Relaxed structures: Fm-3m CdF2(111) on Cmcm La3TaO7(110)

4 cells of CdF2(111) on 1 of La3TaO7(110), with [1-21] along [1-10]; the film is strained by +2.2% and +1.9% in the plane and −2.4% along its normal. The learned potential PET-MAD placed the film on the substrate, for up to three pairs of terminations. DFT then relaxed up to 6 Å on each side of the interface, with the rest of the substrate held and the rest of the film rigid, and the same atoms of each slab alone.

The interface (24 Cd, 48 F, 18 La, 42 O and 6 Ta atoms), relaxed in r2SCAN+rVV10:
138
Lattice="6.7355 0 0 0 7.7489 0 0 0 50.4" pbc="T T F"
La 0.929 7.46 7.114
O 6.369 5.897 7.402
O 6.348 1.553 7.604
La 4.2 2.221 7.647
O 3.185 0.122 7.914
O 2.893 4.067 7.983
O 1.021 7.399 9.534
La 5.823 5.717 9.587
O 2.501 1.979 9.655
O 4.817 3.411 9.707
Ta 2.958 0.047 9.915
Ta 2.781 3.961 9.877
La 6.725 1.91 9.995
O 0.909 4.203 10.113
O 4.858 0.313 10.184
O 3.28 5.848 10.207
O 2.607 0.252 11.833
O 2.892 3.675 11.886
O 6.103 5.85 11.985
O 6.365 1.937 12.332
La 1.692 5.812 12.527
La 5.055 0 12.983
La 5.055 3.875 12.983
La 1.682 1.937 13.439
O 3.745 5.812 13.634
O 3.96 1.937 13.953
O 0.796 4.141 14.168
O 0.796 7.482 14.168
O 0.15 1.937 15.699
O 5.224 4.141 15.723
O 5.224 7.482 15.723
La 3.366 5.812 15.938
Ta 0.423 0 16.104
Ta 0.423 3.875 16.104
La 4.216 1.937 16.271
O 2.358 0.267 16.485
O 2.358 3.608 16.485
O 0.696 5.812 16.509
O 0.05 0.267 18.041
O 0.05 3.608 18.041
O 3.622 5.812 18.256
O 3.837 1.937 18.575
La 5.9 5.812 18.77
La 2.527 0 19.226
La 2.527 3.875 19.226
La 5.89 1.937 19.682
O 1.187 5.82 19.948
O 1.488 1.975 20.25
O 4.898 4.116 20.324
O 4.732 7.528 20.35
O 4.272 1.971 21.971
O 2.712 4.271 22.146
O 6.613 0.397 22.191
La 0.823 5.89 22.229
Ta 4.622 3.893 22.251
Ta 4.734 0.069 22.356
O 2.736 7.381 22.384
O 6.576 3.586 22.605
O 5.055 5.846 22.588
La 1.747 1.886 22.656
O 4.377 3.782 24.213
O 4.585 0.169 24.292
La 3.327 5.875 24.551
O 1.059 5.72 24.71
O 1.173 2.003 24.876
La 6.566 3.784 25.048
F 5.157 5.707 26.198
F 2.377 4.053 26.434
F 2.632 7.53 26.365
Cd 4.797 0.255 26.62
F 5.66 2.233 26.703
Cd 1.439 1.698 26.943
Cd 1.247 5.917 27.175
Cd 4.35 3.915 27.467
F 0.039 7.706 27.66
F 6.664 4.233 27.811
F 3.443 1.895 27.897
F 3.37 5.796 28.091
F 1.117 1.979 29.196
F 4.601 0.07 29.423
F 1.146 5.934 29.493
F 4.567 3.862 29.642
Cd 0.018 0.07 30.118
Cd 0.099 3.922 30.137
Cd 3.445 1.919 30.177
Cd 3.444 5.933 30.237
F 2.272 0.11 30.91
F 5.751 1.97 30.931
F 2.269 3.868 30.885
F 5.671 5.869 30.928
F 0.068 0.034 32.451
F 3.436 1.972 32.451
F 0.068 3.909 32.451
F 3.436 5.846 32.451
Cd 2.313 0.035 33.194
Cd 5.681 1.972 33.194
Cd 2.313 3.909 33.194
Cd 5.681 5.846 33.194
F 4.559 0.034 33.937
F 1.191 1.971 33.937
F 4.559 3.909 33.937
F 1.191 5.846 33.937
F 2.313 0.034 35.482
F 5.681 1.972 35.482
F 2.313 3.909 35.482
F 5.681 5.846 35.482
Cd 4.558 0.035 36.225
Cd 1.191 1.972 36.225
Cd 4.558 3.909 36.225
Cd 1.191 5.846 36.225
F 0.068 0.034 36.968
F 3.436 1.971 36.968
F 0.068 3.909 36.968
F 3.436 5.846 36.968
F 4.562 0.035 38.5
F 1.194 1.972 38.5
F 4.562 3.909 38.5
F 1.194 5.846 38.5
Cd 0.073 0.035 39.249
Cd 3.44 1.972 39.249
Cd 0.073 3.909 39.249
Cd 3.44 5.847 39.249
F 2.318 0.035 39.976
F 5.686 1.972 39.976
F 2.318 3.909 39.976
F 5.686 5.847 39.976
F 0.079 0.037 41.519
F 3.446 1.974 41.519
F 0.079 3.911 41.519
F 3.446 5.848 41.519
Cd 2.325 0.036 42.277
Cd 5.692 1.974 42.277
Cd 2.325 3.911 42.277
Cd 5.692 5.848 42.277
F 4.571 0.037 43.008
F 1.203 1.974 43.008
F 4.571 3.911 43.008
F 1.203 5.848 43.008

The strained slab of Fm-3m CdF2(111) alone (24 Cd and 48 F atoms), relaxed in r2SCAN+rVV10:
72
Lattice="6.7355 0 0 0 7.7489 0 0 0 30.24" pbc="T T F"
F 5.731 1.906 6.836
F 2.364 3.843 6.837
F 5.73 5.78 6.836
F 2.362 7.718 6.837
Cd 1.244 1.906 7.57
Cd 4.612 3.843 7.569
Cd 1.244 5.78 7.569
Cd 4.612 7.717 7.568
F 3.49 1.906 8.301
F 0.121 3.843 8.302
F 3.489 5.78 8.302
F 0.121 7.717 8.302
F 1.247 1.905 9.853
F 4.614 3.842 9.851
F 1.247 5.78 9.853
F 4.614 7.716 9.851
Cd 3.492 1.905 10.585
Cd 0.123 3.841 10.585
Cd 3.493 5.778 10.586
Cd 0.124 7.717 10.585
F 5.736 1.904 11.321
F 2.369 3.842 11.32
F 5.739 5.78 11.32
F 2.37 7.716 11.32
F 3.495 1.904 12.86
F 0.127 3.841 12.86
F 3.495 5.779 12.86
F 0.127 7.716 12.86
Cd 5.74 1.904 13.603
Cd 2.372 3.842 13.603
Cd 5.74 5.779 13.603
Cd 2.372 7.716 13.603
F 1.25 1.904 14.346
F 4.618 3.841 14.346
F 1.25 5.778 14.346
F 4.618 7.716 14.346
F 5.74 1.904 15.892
F 2.372 3.841 15.892
F 5.74 5.779 15.892
F 2.372 7.716 15.892
Cd 1.25 1.904 16.635
Cd 4.617 3.842 16.635
Cd 1.25 5.779 16.635
Cd 4.617 7.716 16.635
F 3.495 1.904 17.378
F 0.128 3.841 17.378
F 3.495 5.778 17.378
F 0.128 7.716 17.378
F 1.253 1.904 18.91
F 4.621 3.842 18.91
F 1.253 5.779 18.91
F 4.621 7.716 18.91
Cd 3.499 1.905 19.659
Cd 0.132 3.842 19.659
Cd 3.499 5.779 19.659
Cd 0.132 7.716 19.659
F 5.745 1.905 20.386
F 2.377 3.842 20.386
F 5.745 5.779 20.386
F 2.377 7.716 20.386
F 3.505 1.906 21.929
F 0.138 3.844 21.929
F 3.505 5.781 21.929
F 0.138 7.718 21.929
Cd 5.751 1.906 22.686
Cd 2.384 3.843 22.686
Cd 5.751 5.781 22.686
Cd 2.384 7.718 22.686
F 1.262 1.906 23.417
F 4.63 3.844 23.417
F 1.262 5.781 23.417
F 4.63 7.718 23.417

The interface (24 Cd, 48 F, 18 La, 42 O and 6 Ta atoms), relaxed in r2SCAN+rVV10:
138
Lattice="6.7355 0 0 0 7.7489 0 0 0 51.2" pbc="T T F"
O 2.303 1.428 6.554
La 1.176 0.002 7.562
La 4.007 2.03 7.814
O 6.221 1.352 8.194
O 3.35 7.594 8.597
O 3.652 4.165 8.705
O 2.603 1.977 10.028
O 1.033 7.422 10.058
O 1.021 4.251 10.223
La 5.808 5.769 10.248
Ta 2.973 0.011 10.503
La 6.647 1.972 10.513
Ta 2.922 3.9 10.453
O 4.886 0.261 10.9
O 3.245 5.852 10.898
O 4.926 3.628 10.962
O 2.577 0.291 12.405
O 2.667 3.633 12.428
O 6.131 5.842 12.454
O 6.365 1.937 12.868
La 1.692 5.812 13.062
La 5.055 0 13.519
La 5.055 3.875 13.519
La 1.682 1.937 13.975
O 3.745 5.812 14.169
O 3.96 1.937 14.489
O 0.796 4.141 14.704
O 0.796 7.482 14.704
O 0.15 1.937 16.235
O 5.224 4.141 16.259
O 5.224 7.482 16.259
La 3.366 5.812 16.474
Ta 0.423 0 16.64
Ta 0.423 3.875 16.64
La 4.216 1.937 16.806
O 2.358 0.267 17.021
O 2.358 3.608 17.021
O 0.696 5.812 17.045
O 0.05 0.267 18.576
O 0.05 3.608 18.576
O 3.622 5.812 18.792
O 3.837 1.937 19.111
La 5.9 5.812 19.306
La 2.527 0 19.762
La 2.527 3.875 19.762
La 5.89 1.937 20.218
O 1.194 5.766 20.434
O 1.447 1.972 20.828
O 4.92 7.51 20.865
O 5.071 4.197 20.964
O 2.646 7.499 22.237
O 4.351 1.983 22.431
O 2.711 4.105 22.433
La 0.897 5.833 22.736
Ta 4.644 0.006 22.818
Ta 4.604 3.882 22.847
La 1.782 1.837 23.04
O 6.536 0.373 23.071
O 6.563 3.536 23.312
O 4.97 5.872 23.295
O 3.759 0.3 24.52
O 4.305 3.827 24.795
O 1.402 5.347 24.967
La 3.521 6.003 25.556
La 6.526 3.93 25.718
O 5.418 5.513 26.825
F 0.345 2.128 27.464
F 1.463 5.219 27.74
F 3.791 7.547 27.876
F 4.034 3.188 28.185
Cd 5.216 1.425 28.622
Cd 5.213 5.307 28.838
Cd 1.898 3.376 28.857
Cd 1.884 7.108 28.884
F 6.456 7.393 29.343
F 2.525 1.388 29.584
F 6.459 3.497 29.602
F 3.096 5.351 29.687
F 5.134 1.44 30.91
F 5.307 5.447 31.068
F 1.914 3.432 31.18
F 1.813 7.219 31.18
Cd 2.968 1.472 31.815
Cd 6.369 3.435 31.827
Cd 6.34 7.335 31.803
Cd 3.003 5.347 31.894
F 0.682 1.488 32.543
F 4.175 3.41 32.557
F 0.721 5.346 32.603
F 4.118 7.324 32.569
F 2.983 1.487 34.111
F 6.351 3.424 34.111
F 2.983 5.362 34.111
F 6.351 7.299 34.111
Cd 0.738 1.488 34.853
Cd 4.106 3.425 34.853
Cd 0.738 5.362 34.853
Cd 4.106 7.299 34.853
F 5.228 1.487 35.596
F 1.86 3.424 35.596
F 5.228 5.361 35.596
F 1.86 7.299 35.596
F 0.738 1.487 37.142
F 4.106 3.424 37.142
F 0.738 5.362 37.142
F 4.106 7.299 37.142
Cd 5.228 1.488 37.885
Cd 1.861 3.425 37.885
Cd 5.228 5.362 37.885
Cd 1.861 7.299 37.885
F 2.983 1.487 38.628
F 6.35 3.424 38.628
F 2.983 5.361 38.628
F 6.35 7.299 38.628
F 5.225 1.488 40.16
F 1.857 3.425 40.16
F 5.225 5.362 40.16
F 1.857 7.299 40.16
Cd 2.979 1.488 40.909
Cd 6.346 3.425 40.909
Cd 2.979 5.362 40.909
Cd 6.346 7.3 40.909
F 0.733 1.488 41.636
F 4.101 3.425 41.636
F 0.733 5.362 41.636
F 4.101 7.3 41.636
F 2.973 1.489 43.179
F 6.34 3.427 43.179
F 2.973 5.364 43.179
F 6.34 7.301 43.179
Cd 0.726 1.489 43.936
Cd 4.094 3.427 43.936
Cd 0.726 5.364 43.936
Cd 4.094 7.301 43.936
F 5.216 1.49 44.667
F 1.848 3.427 44.667
F 5.216 5.364 44.667
F 1.848 7.301 44.667

The interface (24 Cd, 48 F, 18 La, 42 O and 6 Ta atoms), relaxed in r2SCAN+rVV10:
138
Lattice="6.7355 0 0 0 7.7489 0 0 0 51.84" pbc="T T F"
O 2.215 6.614 6.548
La 3.994 5.746 7.476
La 1.134 7.738 7.961
O 6.074 6.452 8.187
O 3.242 7.333 9.005
O 3.622 4.261 9.101
O 2.471 1.951 10.501
O 0.943 7.537 10.473
O 0.991 4.189 10.648
La 5.865 5.791 10.591
Ta 2.94 0.029 10.899
Ta 2.91 3.84 10.857
La 6.596 2.006 11.033
O 4.851 0.316 11.234
O 3.149 5.845 11.325
O 4.888 3.607 11.375
O 2.59 0.274 12.818
O 2.652 3.614 12.833
O 6.13 5.863 12.899
O 6.365 1.937 13.276
La 1.692 5.812 13.471
La 5.055 0 13.928
La 5.055 3.875 13.928
La 1.682 1.937 14.384
O 3.745 5.812 14.578
O 3.96 1.937 14.898
O 0.796 4.141 15.113
O 0.796 7.482 15.113
O 0.15 1.937 16.644
O 5.224 4.141 16.668
O 5.224 7.482 16.668
La 3.366 5.812 16.883
Ta 0.423 0 17.049
Ta 0.423 3.875 17.049
La 4.216 1.937 17.215
O 2.358 0.267 17.43
O 2.358 3.608 17.43
O 0.696 5.812 17.454
O 0.05 0.267 18.985
O 0.05 3.608 18.985
O 3.622 5.812 19.201
O 3.837 1.937 19.52
La 5.9 5.812 19.715
La 2.527 0 20.171
La 2.527 3.875 20.171
La 5.89 1.937 20.627
O 1.152 5.773 20.942
O 1.451 1.995 21.164
O 4.986 4.149 21.32
O 4.932 7.484 21.275
O 2.679 7.476 22.637
O 4.422 1.966 22.788
O 2.736 4.165 22.937
La 1.004 5.877 23.137
Ta 4.641 3.887 23.235
Ta 4.654 7.695 23.227
O 6.555 0.317 23.493
La 1.761 1.885 23.473
O 5.05 5.824 23.646
O 6.634 3.672 23.665
O 3.742 0.401 24.906
O 4.402 3.397 25.172
O 1.582 2.584 25.788
La 6.492 3.724 26.12
La 3.507 1.759 26.642
O 5.623 2.17 27.5
F 0.44 5.149 28.198
F 3.804 4.097 28.415
F 1.48 1.697 28.624
F 4.158 7.384 28.63
Cd 5.627 1.566 29.443
Cd 1.896 3.749 29.436
Cd 5.25 5.514 29.356
Cd 2.179 7.661 29.636
F 6.688 7.345 30.075
F 6.48 3.655 30.232
F 3.412 1.769 30.287
F 2.856 5.658 30.268
F 5.309 5.607 31.641
F 5.572 1.596 31.708
F 2.039 3.622 31.741
F 2.04 7.584 31.877
Cd 3.21 1.732 32.503
Cd 6.547 3.607 32.479
Cd 3.152 5.57 32.503
Cd 6.536 7.462 32.472
F 4.332 3.63 33.203
F 0.887 5.554 33.199
F 4.313 7.509 33.23
F 0.941 1.728 33.263
F 3.175 1.698 34.764
F 6.543 3.635 34.764
F 3.175 5.572 34.764
F 6.543 7.509 34.764
Cd 0.93 1.698 35.507
Cd 4.298 3.635 35.507
Cd 0.93 5.573 35.507
Cd 4.298 7.51 35.507
F 5.42 1.697 36.25
F 2.053 3.635 36.25
F 5.42 5.572 36.25
F 2.053 7.509 36.25
F 0.93 1.698 37.795
F 4.298 3.635 37.795
F 0.93 5.572 37.795
F 4.298 7.509 37.795
Cd 5.421 1.698 38.538
Cd 2.053 3.635 38.538
Cd 5.421 5.573 38.538
Cd 2.053 7.51 38.538
F 3.175 1.697 39.281
F 6.543 3.635 39.281
F 3.175 5.572 39.281
F 6.543 7.509 39.281
F 5.417 1.698 40.814
F 2.049 3.635 40.814
F 5.417 5.573 40.814
F 2.049 7.51 40.814
Cd 3.171 1.698 41.562
Cd 6.539 3.636 41.562
Cd 3.171 5.573 41.562
Cd 6.539 7.51 41.562
F 0.926 1.698 42.289
F 4.293 3.636 42.289
F 0.926 5.573 42.289
F 4.293 7.51 42.289
F 3.165 1.7 43.832
F 6.533 3.637 43.832
F 3.165 5.574 43.832
F 6.533 7.512 43.832
Cd 0.919 1.7 44.59
Cd 4.287 3.637 44.59
Cd 0.919 5.574 44.59
Cd 4.287 7.512 44.59
F 5.408 1.7 45.321
F 2.04 3.637 45.321
F 5.408 5.574 45.321
F 2.04 7.512 45.321
